Relaxed point defects in Si2ON2 (Cmc21)

Each is one defect in a periodic cell, named by the atoms that it adds and removes. Nearby atoms may have rearranged, and its site needn't be the most stable one. Unless it was free, the lattice is the bulk crystal's, which may come from another functional.

One interstitial Ni atom (N32NiO16Si32, charge -2), loosely relaxed in r2SCAN:
81
Lattice="8.8851 -5.5014 0 -8.8851 -5.5014 0 0 -5.5014 -9.7122" pbc="T T T"
Si -2.853 -12.956 -9.702
Si 2.857 -12.953 -9.704
Si -1.584 -10.18 -9.703
Si 1.584 -10.179 -9.703
Si -1.312 -15.609 -9.586
Si 1.319 -15.606 -9.588
O -4.426 -12.611 -9.482
O 4.429 -12.603 -9.49
O 0 -9.852 -9.482
N -6.952 -11.725 -9.005
N 6.957 -11.728 -9.003
N -2.528 -8.955 -8.955
N 2.526 -8.952 -8.955
N -2.499 -14.436 -8.935
N 2.507 -14.434 -8.936
N -1.939 -11.692 -8.946
N 1.94 -11.691 -8.947
Ni 0.004 -4.494 -7.697
Si -1.436 -6.331 -7.362
Si 1.436 -6.328 -7.364
Si -1.581 -11.822 -7.272
Si 1.583 -11.819 -7.273
Si -6.036 -9.085 -7.278
Si -2.885 -9.053 -7.273
Si 2.886 -9.051 -7.273
Si 6.039 -9.086 -7.278
O 0.002 -12.126 -7.019
O -4.46 -9.407 -6.998
O 4.461 -9.405 -7.001
O 0.001 -7.059 -6.92
N -2.482 -13.072 -6.507
N 2.486 -13.07 -6.508
N -7.007 -10.306 -6.502
N -1.964 -10.315 -6.517
N 1.965 -10.313 -6.517
N 7.006 -10.31 -6.5
N -2.519 -7.532 -6.548
N 2.521 -7.529 -6.549
Si -2.865 -7.437 -4.871
Si 2.868 -7.435 -4.872
Si -1.579 -10.182 -4.84
Si 1.582 -10.181 -4.84
Si -6.02 -7.43 -4.837
Si 6.024 -7.431 -4.836
Si -1.571 -4.693 -4.82
Si 1.573 -4.691 -4.82
O 0.001 -9.876 -4.624
O -4.443 -7.123 -4.602
O 4.446 -7.122 -4.603
O 0.001 -4.383 -4.521
N -1.947 -11.691 -4.082
N 1.952 -11.689 -4.083
N -6.393 -8.944 -4.092
N -2.487 -8.938 -4.084
N 2.489 -8.935 -4.085
N 6.395 -8.946 -4.092
N -1.963 -6.197 -4.084
N 1.966 -6.195 -4.084
Si -2.845 -9.128 -2.386
Si 2.847 -9.126 -2.387
Si -1.582 -6.354 -2.414
Si 1.582 -6.352 -2.415
Si -7.296 -6.31 -2.383
Si 7.3 -6.312 -2.382
Si -2.869 -3.592 -2.422
Si 2.872 -3.591 -2.421
O 0.002 -12.148 -2.189
O -4.445 -9.398 -2.21
O 4.447 -9.394 -2.209
O 0.001 -6.622 -2.203
N -6.397 -7.606 -1.675
N -2.488 -7.592 -1.662
N 2.488 -7.59 -1.663
N 6.403 -7.608 -1.674
N -1.962 -4.843 -1.661
N 1.961 -4.841 -1.662
N -2.037 -10.386 -1.604
N 2.04 -10.384 -1.605
O 0.002 -9.338 -0.625
Si -2.879 -1.921 -0.011
Si 2.881 -1.921 -0.011

One interstitial Ni atom (N32NiO16Si32, charge -4), loosely relaxed in r2SCAN:
81
Lattice="8.8851 -5.5014 0 -8.8851 -5.5014 0 0 -5.5014 -9.7122" pbc="T T T"
Si 2.895 -12.882 -9.692
Si 1.576 -10.106 -9.679
Si -2.825 -7.514 -9.709
Si 1.277 -15.532 -9.573
Si -1.577 -10.327 -9.592
Si 7.433 -10.163 -9.618
O 4.486 -12.61 -9.506
O -4.438 -12.497 -9.495
O -0.009 -9.858 -9.439
N -1.75 -11.939 -9.006
N -7.015 -11.637 -9.015
N 6.154 -9.054 -9.008
N 2.499 -8.847 -8.954
N -1.873 -6.3 -8.991
N 2.471 -14.349 -8.947
N 2.025 -11.593 -8.921
N -2.55 -9.046 -8.943
Ni -0.137 -15.185 -7.751
Si -0.948 -12.907 -7.616
Si 1.255 -6.117 -7.398
Si 5.983 -9.131 -7.288
Si -6.065 -8.989 -7.279
Si 2.846 -8.897 -7.258
Si -1.488 -6.359 -7.318
Si 1.655 -11.683 -7.235
Si -2.895 -9.115 -7.228
O -4.517 -9.352 -7.042
O 4.399 -9.311 -6.968
O 0.09 -11.836 -6.897
O -0.043 -7.018 -6.836
N -2.595 -7.519 -6.553
N 2.468 -7.383 -6.565
N -2.383 -13.176 -6.542
N 2.54 -12.959 -6.498
N 6.907 -10.379 -6.503
N -2.043 -10.274 -6.483
N -7.019 -10.192 -6.486
N 2.001 -10.18 -6.487
Si -1.598 -10.203 -4.925
Si -2.879 -7.471 -4.865
Si 6.083 -7.424 -4.919
Si 2.883 -7.332 -4.909
Si 1.557 -10.074 -4.83
Si -6.027 -7.346 -4.82
Si -1.617 -4.719 -4.834
Si 1.552 -4.616 -4.827
O 4.486 -7.109 -4.695
O -0.018 -9.835 -4.578
O -0.038 -4.412 -4.552
O -4.449 -7.124 -4.535
N -1.921 -11.715 -4.091
N 1.98 -11.58 -4.072
N -2.498 -8.959 -4.07
N 6.396 -8.957 -4.089
N -6.493 -8.833 -4.072
N 2.469 -8.818 -4.079
N -1.982 -6.217 -4.072
N 2.018 -6.089 -4.065
Si -2.904 -9.159 -2.419
Si 2.864 -9.031 -2.395
Si -1.602 -6.392 -2.399
Si 1.578 -6.283 -2.415
Si 7.287 -6.322 -2.406
Si -7.295 -6.202 -2.38
Si -2.83 -3.62 -2.409
Si 2.811 -3.507 -2.417
O 0.011 -12.062 -2.195
O -4.52 -9.377 -2.248
O 4.458 -9.327 -2.221
O 0.004 -6.64 -2.237
N 6.484 -7.658 -1.657
N -2.528 -7.642 -1.684
N -6.408 -7.512 -1.669
N 2.513 -7.494 -1.652
N 1.896 -4.757 -1.654
N -2.176 -10.449 -1.605
N 2.056 -10.278 -1.605
N -1.984 -4.905 -1.607
O -0.096 -9.536 -0.7
Si -2.894 -7.495 -0.007
Si 2.859 -1.815 -0.001

One interstitial Ni atom (N32NiO16Si32, charge -3, atomic moments summing to 0.6 μB), loosely relaxed in r2SCAN:
81
Lattice="8.8851 -5.5014 0 -8.8851 -5.5014 0 0 -5.5014 -9.7122" pbc="T T T"
Si -2.858 -12.95 -9.69
Si 2.861 -12.949 -9.691
Si -1.587 -10.171 -9.697
Si 1.589 -10.171 -9.697
O -4.431 -12.607 -9.49
O 4.434 -12.602 -9.497
Si -7.542 -10.119 -9.542
Si 7.547 -10.121 -9.542
O 0.001 -9.892 -9.513
N -6.942 -11.704 -8.992
N 6.944 -11.705 -8.991
N -2.513 -8.936 -8.953
N 2.514 -8.936 -8.953
N -2.504 -14.425 -8.921
N 2.511 -14.424 -8.922
N -1.95 -11.681 -8.937
N 1.953 -11.68 -8.937
O -0.001 -7.627 -7.553
Ni 0.004 -4.631 -7.561
Si -1.234 -6.451 -7.401
Si 1.234 -6.452 -7.402
Si -1.582 -11.818 -7.265
Si 1.586 -11.817 -7.265
Si -6.018 -9.087 -7.259
Si 6.022 -9.088 -7.258
Si -2.84 -9.027 -7.264
Si 2.842 -9.026 -7.264
O 0.002 -12.114 -7.022
O -4.421 -9.338 -7.005
O 4.423 -9.333 -7.003
N -2.489 -13.056 -6.502
N 2.494 -13.054 -6.502
N -6.93 -10.303 -6.487
N -1.961 -10.315 -6.507
N 1.964 -10.314 -6.508
N 6.929 -10.309 -6.487
N -2.422 -7.537 -6.516
N 2.423 -7.536 -6.517
Si -2.835 -7.415 -4.871
Si 2.837 -7.413 -4.872
Si -1.581 -10.174 -4.834
Si 1.584 -10.173 -4.834
Si -6.008 -7.42 -4.834
Si 6.011 -7.421 -4.834
Si -1.573 -4.679 -4.848
Si 1.574 -4.677 -4.848
O 0.002 -9.88 -4.607
O -4.424 -7.116 -4.617
O 4.427 -7.115 -4.62
O 0.001 -4.35 -4.521
N -1.966 -11.677 -4.073
N 1.97 -11.675 -4.073
N -6.397 -8.926 -4.083
N -2.475 -8.922 -4.074
N 2.478 -8.92 -4.075
N 6.398 -8.927 -4.084
N -1.95 -6.177 -4.068
N 1.952 -6.176 -4.068
Si -2.842 -9.109 -2.381
Si 2.845 -9.108 -2.382
Si -7.291 -6.291 -2.374
Si -1.581 -6.334 -2.404
Si 1.582 -6.332 -2.405
Si 7.295 -6.291 -2.374
Si -2.866 -3.572 -2.421
Si 2.868 -3.572 -2.421
O 0.002 -12.118 -2.203
O -4.445 -9.365 -2.21
O 4.447 -9.363 -2.209
O 0.001 -6.605 -2.175
N -6.404 -7.592 -1.668
N 2.48 -7.577 -1.651
N 6.409 -7.593 -1.668
N -1.975 -4.83 -1.653
N 1.975 -4.829 -1.653
N -2.049 -10.368 -1.597
N 2.052 -10.367 -1.598
N -2.48 -7.578 -1.65
O 0.002 -9.414 -0.576
Si -2.865 -1.899 -0.001
Si 2.867 -1.899 -0.001

One interstitial Ni atom (N32NiO16Si32, charge -1, atomic moments summing to 0.8 μB), loosely relaxed in r2SCAN:
81
Lattice="8.8851 -5.5014 0 -8.8851 -5.5014 0 0 -5.5014 -9.7122" pbc="T T T"
Si 2.87 -12.938 -9.69
Si -7.29 -10.195 -9.684
Si -1.584 -10.195 -9.685
Si 1.577 -10.186 -9.675
Si 7.319 -10.185 -9.675
Si -2.861 -7.436 -9.691
O 4.447 -12.601 -9.45
O 0.017 -15.392 -9.422
O -0.006 -9.888 -9.427
Ni 4.446 -8.874 -9.315
N 2.503 -14.44 -8.933
N -6.855 -11.695 -8.945
N -2.017 -11.695 -8.945
N 1.928 -11.721 -8.939
N 6.965 -11.718 -8.939
N 2.531 -9.007 -8.901
N 6.364 -9.003 -8.904
N -2.492 -8.938 -8.934
Si -1.615 -11.862 -7.295
Si 1.543 -11.849 -7.268
Si -6.015 -9.087 -7.264
Si -2.86 -9.086 -7.265
Si 1.625 -6.361 -7.296
Si -1.533 -6.347 -7.269
Si 2.885 -9.113 -7.232
Si 6.01 -9.111 -7.233
O 0.044 -6.675 -7.051
O -0.034 -12.176 -7.048
O -4.437 -9.373 -7.007
O 4.448 -9.5 -6.824
N -2.516 -13.089 -6.497
N 2.471 -13.086 -6.503
N -6.912 -10.348 -6.511
N -1.963 -10.346 -6.511
N 1.913 -10.345 -6.501
N 6.983 -10.343 -6.503
N -2.461 -7.584 -6.504
N 2.526 -7.588 -6.496
Si -1.591 -10.189 -4.84
Si 1.553 -10.188 -4.835
Si -6.016 -7.429 -4.835
Si -2.859 -7.428 -4.835
Si 2.875 -7.443 -4.826
Si 6.02 -7.443 -4.826
Si -1.542 -4.686 -4.837
Si 1.602 -4.688 -4.84
O -0.019 -9.864 -4.588
O -4.437 -7.094 -4.623
O 4.448 -7.137 -4.554
O 0.031 -4.362 -4.589
N -1.955 -11.692 -4.074
N 1.937 -11.692 -4.086
N -6.373 -8.942 -4.079
N -2.501 -8.942 -4.08
N 2.467 -8.943 -4.078
N 6.429 -8.942 -4.078
N -1.926 -6.189 -4.087
N 1.966 -6.191 -4.074
Si -2.86 -9.066 -2.392
Si 2.865 -9.086 -2.411
Si -7.31 -6.336 -2.41
Si -1.565 -6.335 -2.41
Si 1.584 -6.327 -2.402
Si 7.312 -6.327 -2.402
Si -2.855 -3.584 -2.412
Si 2.871 -3.565 -2.391
O -0.001 -12.159 -2.173
O -4.437 -9.451 -2.186
O 4.448 -9.364 -2.233
O 0.011 -6.656 -2.174
N 1.933 -10.318 -1.658
N -2.51 -7.55 -1.681
N 2.502 -7.575 -1.651
N 6.392 -7.574 -1.652
N -6.363 -7.55 -1.68
N -1.924 -4.816 -1.658
N -1.936 -10.32 -1.645
N 1.948 -4.819 -1.644
O -4.435 -6.011 -0.381
Si -5.659 -7.151 -0.11
Si -3.212 -7.154 -0.108

One interstitial Ni atom (N32NiO16Si32, charge +1, atomic moments summing to 1 μB), loosely relaxed in r2SCAN:
81
Lattice="8.8851 -5.5014 0 -8.8851 -5.5014 0 0 -5.5014 -9.7122" pbc="T T T"
Ni 0.002 -12.391 -9.625
O 0.003 -15.321 -9.468
O 0.003 -9.713 -9.459
O -4.436 -12.565 -9.449
O 4.442 -12.566 -9.448
N -2.508 -14.449 -8.963
N 2.513 -14.449 -8.963
N -6.95 -11.696 -8.96
N -1.859 -11.726 -9.005
N 1.864 -11.726 -9.005
N 6.956 -11.696 -8.96
N -2.532 -8.947 -8.964
N 2.538 -8.947 -8.963
Si -1.59 -11.845 -7.268
Si 1.594 -11.845 -7.269
Si -6.006 -9.1 -7.284
Si -2.874 -9.084 -7.283
Si 2.878 -9.084 -7.283
Si 6.011 -9.1 -7.284
Si -1.565 -6.339 -7.284
Si 1.57 -6.339 -7.285
O 0.002 -12.206 -7.126
O -4.439 -9.424 -7.025
O 4.443 -9.424 -7.025
O 0.002 -6.666 -7.034
N -2.513 -13.079 -6.536
N 2.517 -13.079 -6.536
N -6.943 -10.329 -6.53
N -1.936 -10.333 -6.544
N 1.941 -10.334 -6.545
N 6.947 -10.329 -6.53
N -2.491 -7.581 -6.531
N 2.496 -7.58 -6.532
Si -1.571 -10.189 -4.86
Si 1.577 -10.189 -4.86
Si -5.993 -7.431 -4.855
Si -2.853 -7.434 -4.857
Si 2.858 -7.434 -4.857
Si 5.998 -7.431 -4.854
Si -1.563 -4.673 -4.858
Si 1.568 -4.673 -4.857
O 0.003 -9.871 -4.63
O -4.423 -7.095 -4.604
O 4.428 -7.096 -4.605
O 0.003 -4.325 -4.605
N -1.947 -11.698 -4.108
N 1.952 -11.698 -4.108
N -6.37 -8.945 -4.109
N -2.493 -8.949 -4.109
N 2.499 -8.949 -4.109
N 6.375 -8.946 -4.109
N -1.899 -6.201 -4.102
N 1.905 -6.202 -4.102
Si -2.872 -9.104 -2.441
Si 2.877 -9.105 -2.441
Si -7.312 -6.344 -2.434
Si -1.585 -6.338 -2.426
Si 1.59 -6.338 -2.426
Si 7.316 -6.344 -2.434
Si -2.874 -3.583 -2.436
Si 2.879 -3.583 -2.436
O 0.002 -12.178 -2.193
O -4.441 -9.429 -2.18
O 4.446 -9.43 -2.18
O 0.002 -6.696 -2.029
N -1.936 -10.331 -1.679
N 1.94 -10.331 -1.68
N -6.376 -7.578 -1.675
N -2.514 -7.583 -1.687
N 2.519 -7.583 -1.687
N 6.379 -7.578 -1.675
N -1.93 -4.821 -1.683
N 1.935 -4.821 -1.683
Si -2.892 -7.451 -0.017
Si 2.897 -7.452 -0.018
Si -7.31 -4.686 -0.007
Si 7.315 -4.686 -0.007
Si -1.559 -4.629 -0.018
Si 1.565 -4.629 -0.018
Si -2.873 -1.919 -0.002
Si 2.878 -1.919 -0.003

One interstitial Ni atom (N64NiO32Si64), relaxed in r2SCAN:
161
Lattice="-8.8851 0 9.7122 8.8851 0 9.7122 -8.8851 11.0029 0" pbc="T T T"
N -6.389 7.563 0.755
Si -1.565 4.665 2.423
Si -6.014 7.418 2.427
Si -7.311 10.171 2.428
Si -2.922 1.913 2.488
O -4.442 7.096 2.677
O -8.883 9.842 2.675
N -1.922 0.687 3.178
N 1.944 0.679 3.182
N -2.508 3.438 3.182
N -6.944 6.177 3.178
N -6.384 8.931 3.181
Si -1.568 0.827 4.859
Si 1.574 0.825 4.854
Si -6.012 3.581 4.862
Si -2.872 3.58 4.862
Si -7.314 6.326 4.852
Si -1.571 6.326 4.853
Si -11.755 9.08 4.859
Si -6.014 9.075 4.854
O 0.004 1.147 5.106
O -4.442 3.91 5.121
O -8.884 6.655 5.1
O -4.442 9.401 5.1
N -6.393 2.071 5.614
N -2.491 2.07 5.614
N 2.494 2.07 5.608
N -6.946 4.818 5.611
N -1.938 4.818 5.611
N -6.386 7.566 5.609
N -2.499 7.565 5.609
N -10.829 10.322 5.615
N -6.94 10.318 5.608
Si -6.017 1.922 7.286
Si -2.867 1.921 7.286
Si 2.869 1.922 7.279
Si -7.318 4.671 7.285
Si -1.567 4.671 7.285
Si 1.577 4.672 7.282
Si -11.755 7.421 7.287
Si -6.016 7.421 7.282
Si -2.87 7.42 7.283
Si -10.457 10.173 7.288
Si -7.313 10.17 7.28
Si -1.572 10.17 7.28
O 4.443 1.549 7.479
O -4.442 1.595 7.526
O -8.891 4.341 7.529
O 0.005 4.341 7.53
O -4.443 7.098 7.529
O -8.884 9.847 7.53
N -6.954 0.686 8.043
N -1.93 0.685 8.043
N 1.938 0.682 8.034
N -6.387 3.433 8.04
N -2.497 3.432 8.04
N 2.518 3.434 8.032
N -10.83 6.179 8.043
N -6.945 6.182 8.039
N -1.941 6.181 8.039
N 1.944 6.179 8.042
N -11.385 8.933 8.041
N -6.383 8.933 8.038
N -2.501 8.933 8.038
Si -7.329 0.834 9.717
Si -1.557 0.833 9.717
Si 1.582 0.82 9.708
Si 7.302 0.82 9.708
Si -6.017 3.579 9.713
Si -2.868 3.578 9.713
Si 2.955 3.635 9.693
Si 5.929 3.635 9.693
Si -10.454 6.318 9.717
Si -7.312 6.329 9.713
Si -1.573 6.329 9.713
Si 1.569 6.318 9.716
Si -14.902 9.077 9.716
Si -11.754 9.076 9.715
Si -6.014 9.077 9.711
Si -2.87 9.076 9.711
O 4.442 4.338 9.883
O -8.906 1.18 9.976
O 0.02 1.178 9.976
O -4.442 3.895 9.959
O -8.883 6.658 9.96
O -0.002 6.658 9.958
O -13.328 9.4 9.965
O -4.442 9.412 9.959
Ni 4.439 1.694 10.07
N 6.299 2.05 10.47
N -6.395 2.07 10.468
N -2.49 2.07 10.468
N 2.582 2.051 10.47
N -10.797 4.79 10.459
N -6.942 4.82 10.469
N -1.942 4.819 10.469
N 1.912 4.791 10.459
N -11.383 7.563 10.467
N -6.381 7.569 10.467
N -2.504 7.569 10.468
N -15.839 10.321 10.464
N -10.818 10.32 10.464
N -6.945 10.316 10.466
N -1.94 10.316 10.467
Si -6.016 1.921 12.139
Si -2.869 1.921 12.139
Si -7.311 4.672 12.144
Si -1.573 4.672 12.143
Si 1.567 4.665 12.135
Si -11.755 7.417 12.139
Si -6.015 7.426 12.143
Si -2.87 7.425 12.144
Si -10.459 10.17 12.14
Si -7.318 10.176 12.143
Si -1.567 10.175 12.143
Si 2.924 1.913 12.199
O -4.443 1.595 12.378
O -8.88 4.341 12.402
O -0.004 4.341 12.402
O -4.443 7.102 12.389
O -8.887 9.843 12.385
O 4.444 1.559 12.74
N -1.944 0.678 12.894
N 1.924 0.687 12.89
N -6.381 3.432 12.894
N -2.503 3.432 12.894
N 2.511 3.438 12.894
N -10.825 6.177 12.891
N -6.943 6.185 12.895
N -1.941 6.184 12.895
N -11.385 8.93 12.893
N -6.385 8.938 12.896
N -2.5 8.938 12.896
Si -1.573 0.825 14.566
Si 1.569 0.827 14.571
Si -6.015 3.579 14.568
Si -2.869 3.578 14.568
Si -7.312 6.331 14.57
Si -1.572 6.331 14.57
Si -11.756 9.075 14.566
Si -6.014 9.081 14.571
O -0.003 1.148 14.817
O -4.442 3.9 14.815
O -8.885 6.655 14.812
O -4.442 9.401 14.818
N -2.493 2.069 15.32
N -6.942 4.819 15.32
N -1.943 4.819 15.32
N -6.388 7.571 15.326
N -2.496 7.571 15.326
N -10.83 10.317 15.32
N -6.94 10.322 15.327
Si -2.868 1.922 16.991
Si -1.577 4.672 16.994
Si -6.015 7.422 17
Si -7.313 10.174 17.001
O -4.442 7.1 17.239
O -8.886 9.848 17.243
N -1.938 0.682 17.746
N -2.517 3.434 17.745
N -6.384 8.934 17.754

One interstitial Co atom (CoN32O16Si32, charge +3, atomic moments summing to 1.9 μB), loosely relaxed in r2SCAN:
81
Lattice="8.8851 -5.5014 0 -8.8851 -5.5014 0 0 -5.5014 -9.7122" pbc="T T T"
Si -7.294 -10.184 -9.688
Si 7.297 -10.183 -9.688
O 0.002 -9.823 -9.486
O -4.425 -12.598 -9.447
O 4.428 -12.6 -9.448
O 0.001 -15.389 -9.108
N -2.507 -14.427 -8.973
N 2.51 -14.427 -8.973
N -6.918 -11.711 -8.978
N -1.922 -11.687 -8.97
N 1.925 -11.687 -8.969
N 6.92 -11.709 -8.977
N -2.502 -8.944 -8.963
N 2.505 -8.944 -8.963
Si -1.556 -11.85 -7.299
Si 1.559 -11.851 -7.298
Si -2.837 -9.129 -7.293
Si 2.84 -9.13 -7.293
Si -5.926 -9.022 -7.329
Si 5.928 -9.022 -7.33
Si -1.654 -6.389 -7.329
Si 1.656 -6.389 -7.329
O 0.001 -12.304 -7.053
O -4.411 -9.453 -7.013
O 4.414 -9.453 -7.013
O 0.001 -6.385 -7.045
Co 0.001 -4.353 -6.984
N -6.953 -10.279 -6.606
N 6.957 -10.278 -6.606
N -2.522 -13.07 -6.535
N 2.523 -13.07 -6.535
N -1.892 -10.341 -6.534
N 1.895 -10.342 -6.534
N -2.474 -7.606 -6.52
N 2.475 -7.607 -6.519
O 0.002 -4.299 -5.053
Si -5.988 -7.403 -4.856
Si 5.991 -7.402 -4.856
Si -1.662 -4.67 -4.853
Si 1.665 -4.671 -4.853
Si -1.557 -10.195 -4.85
Si 1.561 -10.195 -4.849
Si -2.85 -7.457 -4.839
Si 2.852 -7.457 -4.839
O 0.002 -9.879 -4.574
O -4.413 -7.104 -4.616
O 4.416 -7.104 -4.617
N -1.959 -11.691 -4.089
N 1.962 -11.692 -4.089
N -6.375 -8.93 -4.1
N -2.472 -8.949 -4.095
N 2.476 -8.95 -4.095
N 6.379 -8.929 -4.101
N -1.909 -6.18 -4.128
N 1.911 -6.181 -4.128
Si -2.833 -9.095 -2.421
Si 2.835 -9.096 -2.42
Si -7.324 -6.355 -2.422
Si 7.327 -6.354 -2.422
Si -1.571 -6.326 -2.427
Si 1.572 -6.325 -2.428
Si -2.912 -3.589 -2.417
Si 2.915 -3.59 -2.417
O 0.001 -12.239 -2.191
O -4.404 -9.443 -2.182
O 4.407 -9.441 -2.181
O 0.001 -6.633 -2.196
N -1.85 -10.312 -1.656
N 1.853 -10.313 -1.656
N -6.349 -7.573 -1.686
N -2.494 -7.567 -1.691
N 2.495 -7.568 -1.691
N 6.352 -7.572 -1.686
N -1.955 -4.817 -1.686
N 1.957 -4.818 -1.686
Si -2.86 -7.402 -0.024
Si 2.862 -7.403 -0.024
Si -1.563 -4.671 -0.013
Si 1.566 -4.671 -0.013
Si -2.905 -1.949 -0.02
Si 2.908 -1.949 -0.02

One interstitial Co atom (CoN32O16Si32, charge +1, atomic moments summing to 1.9 μB), loosely relaxed in r2SCAN:
81
Lattice="8.8851 -5.5014 0 -8.8851 -5.5014 0 0 -5.5014 -9.7122" pbc="T T T"
O 0.001 -15.28 -9.494
O -4.434 -12.543 -9.452
O 4.434 -12.542 -9.452
O -0.001 -9.706 -9.457
N -2.506 -14.432 -8.968
N 2.506 -14.432 -8.968
N -6.958 -11.686 -8.966
N -1.814 -11.723 -9.001
N 1.814 -11.723 -9.002
N 6.958 -11.685 -8.966
N -2.539 -8.941 -8.974
N 2.539 -8.941 -8.974
Si -1.569 -11.831 -7.262
Si 1.569 -11.831 -7.263
Si -6.009 -9.082 -7.289
Si -2.876 -9.073 -7.291
Si 2.876 -9.074 -7.291
Si 6.009 -9.082 -7.288
Si -1.568 -6.325 -7.287
Si 1.568 -6.324 -7.287
O 0 -12.192 -7.011
O -4.442 -9.412 -7.036
O 4.442 -9.413 -7.037
O 0 -6.65 -7.035
N -2.52 -13.061 -6.546
N 2.519 -13.061 -6.546
N -6.946 -10.312 -6.539
N -1.938 -10.315 -6.548
N 1.938 -10.315 -6.548
N 6.946 -10.312 -6.539
N -2.5 -7.566 -6.542
N 2.5 -7.565 -6.542
Si -1.571 -10.169 -4.865
Si 1.572 -10.169 -4.865
Si -6.003 -7.413 -4.863
Si -2.867 -7.419 -4.868
Si 2.868 -7.419 -4.869
Si 6.003 -7.414 -4.863
Si -1.569 -4.658 -4.867
Si 1.569 -4.658 -4.867
O 0.001 -9.844 -4.624
O -4.434 -7.083 -4.611
O 4.435 -7.084 -4.611
O 0 -4.329 -4.612
N -1.946 -11.679 -4.114
N 1.947 -11.679 -4.114
N -6.381 -8.925 -4.113
N -2.498 -8.929 -4.113
N 2.499 -8.928 -4.113
N 6.381 -8.926 -4.113
N -1.932 -6.177 -4.115
N 1.933 -6.178 -4.115
Si -2.874 -9.087 -2.445
Si 2.874 -9.087 -2.444
Si -7.314 -6.329 -2.44
Si -1.593 -6.317 -2.448
Si 1.592 -6.317 -2.448
Si 7.314 -6.329 -2.441
Si -2.873 -3.566 -2.441
Si 2.873 -3.567 -2.441
O 0 -12.16 -2.194
O -4.444 -9.404 -2.182
O 4.444 -9.404 -2.181
O -0.001 -6.691 -2.149
N -1.943 -10.318 -1.685
N 1.943 -10.318 -1.685
N -6.377 -7.562 -1.68
N -2.492 -7.571 -1.678
N 2.491 -7.571 -1.678
N 6.377 -7.561 -1.68
N -1.929 -4.809 -1.687
N 1.929 -4.809 -1.686
Co -0.001 -7.119 -0.086
Si -2.887 -7.427 -0.011
Si 2.887 -7.427 -0.012
Si -7.306 -4.676 -0.014
Si 7.306 -4.676 -0.014
Si -1.553 -4.629 -0.019
Si 1.552 -4.628 -0.019
Si -2.878 -1.909 -0.007
Si 2.878 -1.91 -0.008

One interstitial Co atom (CoN32O16Si32, charge -1), loosely relaxed in r2SCAN:
81
Lattice="8.8851 -5.5014 0 -8.8851 -5.5014 0 0 -5.5014 -9.7122" pbc="T T T"
Si 2.869 -12.929 -9.7
Si -7.292 -10.2 -9.687
Si -1.582 -10.204 -9.691
Si 1.573 -10.172 -9.7
Si 7.322 -10.176 -9.702
Si -2.857 -7.432 -9.702
O 4.449 -12.593 -9.464
O 0.012 -15.365 -9.438
O -0.003 -9.863 -9.441
Co 4.445 -9.028 -9.172
N 6.955 -11.695 -8.952
N -2.529 -14.453 -8.948
N 2.503 -14.436 -8.943
N -6.903 -11.711 -8.946
N -1.967 -11.715 -8.949
N 1.945 -11.691 -8.949
N -2.494 -8.941 -8.946
N 2.535 -8.947 -8.944
Si -1.591 -11.852 -7.288
Si 1.564 -11.812 -7.273
Si -6.014 -9.075 -7.271
Si -2.86 -9.078 -7.273
Si -1.553 -6.314 -7.275
Si 1.602 -6.346 -7.287
Si 2.991 -9.07 -7.238
Si 5.902 -9.072 -7.24
O -0.009 -12.154 -7.03
O -4.437 -9.377 -7.017
O 0.021 -6.65 -7.028
N -2.521 -13.067 -6.505
N 2.489 -13.064 -6.52
N -6.925 -10.326 -6.522
N -1.949 -10.33 -6.523
N 1.936 -10.301 -6.535
N 6.955 -10.305 -6.538
O 4.446 -9.537 -6.545
N -2.476 -7.568 -6.522
N 2.532 -7.562 -6.505
Si -1.569 -10.181 -4.853
Si 1.581 -10.17 -4.861
Si -1.571 -4.673 -4.864
Si 1.58 -4.676 -4.852
Si -6.015 -7.422 -4.848
Si -2.859 -7.426 -4.849
Si 2.88 -7.425 -4.833
Si 6.016 -7.429 -4.833
O 0.003 -9.861 -4.61
O -4.436 -7.121 -4.612
O 0.007 -4.361 -4.615
O 4.449 -7.102 -4.548
N -1.939 -11.686 -4.089
N 1.96 -11.675 -4.093
N -6.397 -8.93 -4.092
N -2.481 -8.935 -4.095
N 2.476 -8.925 -4.079
N 6.417 -8.931 -4.081
N -1.945 -6.179 -4.095
N 1.954 -6.18 -4.086
Si -2.862 -9.076 -2.416
Si 2.866 -9.081 -2.414
Si -7.287 -6.336 -2.414
Si -1.586 -6.34 -2.415
Si 1.57 -6.328 -2.417
Si 7.328 -6.332 -2.419
Si -2.858 -3.582 -2.416
Si 2.871 -3.571 -2.414
O 0.016 -12.157 -2.184
O -4.438 -9.463 -2.224
O 4.447 -9.374 -2.199
O -0.004 -6.657 -2.185
N -1.933 -10.324 -1.665
N 1.947 -10.322 -1.656
N -6.357 -7.568 -1.671
N -2.516 -7.572 -1.673
N 2.494 -7.569 -1.659
N 6.404 -7.573 -1.66
N -1.939 -4.824 -1.659
N 1.942 -4.819 -1.663
O -4.434 -6.274 -0.168
Si -5.759 -7.304 -0.029
Si -3.111 -7.308 -0.03
